Relaxed structures: InAs0.9375P0.0625/GaAs0.4375Sb0.5625 on InAs0.25P0.75(001)

Each layer is strained to the substrate's lattice, and an alloy is one quasirandom cell.

A superlattice of the two layers (As32Ga24In24PSb15), relaxed in r2SCAN:
96
Lattice="8.3934 0 0 0 8.3934 0 0 0 36.3237" pbc="T T T"
In 0.025 4.124 0.731
In 8.388 0.06 0.779
In 4.17 4.189 0.82
In 4.207 0.009 0.869
As 6.32 4.181 2.311
As 2.074 0.016 2.365
As 6.324 0.017 2.378
As 2.071 4.179 2.36
In 2.089 2.098 3.939
In 6.305 2.118 3.926
In 2.078 6.294 3.899
In 6.32 6.277 3.886
As 4.202 6.291 5.426
As 4.201 2.103 5.468
As 8.39 2.103 5.502
As 8.392 6.291 5.472
In 0.002 4.211 7.045
In 4.198 4.208 7.008
In 4.2 8.382 7.002
In 8.392 8.38 7.038
As 2.113 4.211 8.578
As 6.283 4.212 8.578
As 2.112 8.379 8.577
As 6.283 8.379 8.578
In 2.102 2.101 10.112
In 6.293 2.099 10.109
In 2.144 6.293 10.157
In 6.251 6.295 10.154
As 4.199 2.105 11.664
As 8.392 2.104 11.666
P 4.199 6.29 11.661
As 8.392 6.289 11.657
In 4.208 4.241 13.179
In 8.381 4.203 13.228
In 0.004 8.386 13.206
In 4.195 8.352 13.157
As 2.114 4.213 14.741
As 2.116 8.378 14.735
As 6.28 8.378 14.727
As 6.279 4.212 14.783
In 2.108 2.098 16.266
In 6.286 2.07 16.29
In 2.12 6.296 16.31
In 6.278 6.325 16.333
As 0.011 2.082 17.836
As 4.186 2.075 17.857
As 0.013 6.322 17.857
As 4.188 6.312 17.92
Ga 8.386 4.2 19.138
Ga 0.072 0.008 19.223
Ga 4.208 4.164 19.187
Ga 4.12 0.027 19.266
As 2.078 0.028 20.67
Sb 6.313 0.018 20.742
Sb 2.08 4.184 20.678
Sb 6.318 4.175 20.735
Ga 2.092 6.401 22.076
Ga 2.026 2.01 22.16
Ga 6.402 2.095 22.329
Ga 6.295 6.294 22.257
As 0.076 2.077 23.682
Sb 4.153 2.082 23.714
Sb 0.061 6.305 23.711
Sb 4.129 6.312 23.716
Ga 0.116 4.078 25.14
Ga 0.098 0.107 25.161
Ga 4.083 0.005 25.281
Ga 4.065 4.192 25.253
Sb 6.323 0.031 26.647
Sb 6.321 4.163 26.644
As 2.053 0.031 26.661
As 2.054 4.162 26.662
Ga 2 6.295 27.974
Ga 2.081 2.095 28.068
Ga 6.416 6.306 28.143
Ga 6.294 2.084 28.237
As 0.043 2.088 29.499
As 4.139 2.075 29.494
As 0.063 6.314 29.499
Sb 4.158 6.302 29.506
Ga 0.036 4.197 30.809
Ga 0.098 0.013 30.89
Ga 4.165 4.071 30.912
Ga 4.076 0.109 30.983
Sb 6.316 0.041 32.38
As 2.056 0.051 32.408
Sb 2.065 4.169 32.434
Sb 6.33 4.153 32.375
Ga 2.099 6.412 33.807
Ga 1.987 2.006 33.938
Ga 6.282 6.295 33.864
Ga 6.428 2.094 33.998
As 0.025 2.069 35.426
Sb 4.192 2.075 35.38
Sb 0.01 6.314 35.365
Sb 4.175 6.321 35.387
